Relaxed crystal structures

YPd4P2 (P42/mnm), relaxed in r2SCAN:
{"group": "P4_2/mnm", "cell": {"a": 7.661, "c": 3.807}, "sites": [["Y", "2a", 0, 0, 0], ["Pd", "8i", 0.1784, 0.5736, 0], ["P", "4f", 0.2756, 0.2756, 0]]}

K3Pd3P2 (R-3m), relaxed in r2SCAN:
{"group": "R-3m", "cell": {"a": 5.707, "c": 20.183}, "sites": [["K", "3a", 0, 0, 0], ["K", "6c", 0, 0, 0.4119], ["Pd", "9d", 0.5, 0, 0.5], ["P", "6c", 0, 0, 0.2489]]}

YPd2P2 (I4/mmm), relaxed in LDA:
{"group": "I4/mmm", "cell": {"a": 4.018, "c": 9.717}, "sites": [["Y", "2a", 0, 0, 0], ["Pd", "4d", 0, 0.5, 0.25], ["P", "4e", 0, 0, 0.3881]]}

YPd3P2 (C2/m), relaxed in r2SCAN:
{"group": "C2/m", "cell": {"a": 16.117, "b": 3.879, "c": 9.902, "beta": 107.2}, "sites": [["Y", "2a", 0, 0, 0], ["Y", "4i", 0.1467, 0, 0.7006], ["Pd", "2d", 0, 0.5, 0.5], ["Pd", "4i", 0.045, 0, 0.329], ["Pd", "4i", 0.2325, 0, 0.39], ["Pd", "4i", 0.3197, 0, 0.036], ["Pd", "4i", 0.3675, 0, 0.7912], ["P", "4i", 0.2032, 0, 0.1375], ["P", "4i", 0.3672, 0, 0.5483], ["P", "4i", 0.4624, 0, 0.1993]]}
